Relaxed surfaces of Hf2N2Po (Immm)

Miller indices refer to the conventional cell with roughly a = 3.7 Å, b = 4.1 Å, c = 12.9 Å. A slab's termination, or an adsorbate's site, needn't be the most stable one. Unless it was free, the lattice is the bulk crystal's, which may come from another functional.

A (001) slab (8 Hf, 8 N and 4 Po atoms), relaxed in r2SCAN:
20
Lattice="5.559 0 0 0.5379 5.5329 0 0 0 27.8612" pbc="T T F"
Po 1.524 1.383 7.536
Hf 2.675 0.115 9.915
Hf 0.374 2.651 9.915
N 4.304 1.383 10.512
N 1.793 4.15 10.512
N 4.573 4.15 10.756
N 1.524 1.383 11.051
Hf 3.12 2.832 11.524
Hf 6.025 5.468 11.524
Po 4.304 1.383 13.931
Po 1.793 4.15 13.931
Hf 0.072 0.065 16.337
Hf 2.977 2.701 16.337
N 4.573 4.15 16.81
N 1.524 1.383 17.105
N 4.304 1.383 17.349
N 1.793 4.15 17.349
Hf 5.723 2.882 17.946
Hf 3.422 5.418 17.946
Po 4.573 4.15 20.325

A (001) slab (4 Hf, 4 N and 2 Po atoms), relaxed in r2SCAN with the first 5 atoms held:
10
Lattice="3.7358 0 0 0 4.1166 0 0 0 25.4638" pbc="T T F"
Po 0 2.058 11.533
Hf 1.868 2.058 13.931
N 1.868 0 14.514
N 0 2.058 14.983
Hf 0 0 15.566
Hf 0 0 7.584
N 0 2.058 8.103
N 1.868 0 8.537
Hf 1.868 2.058 9.171
Po 1.868 0 18.065
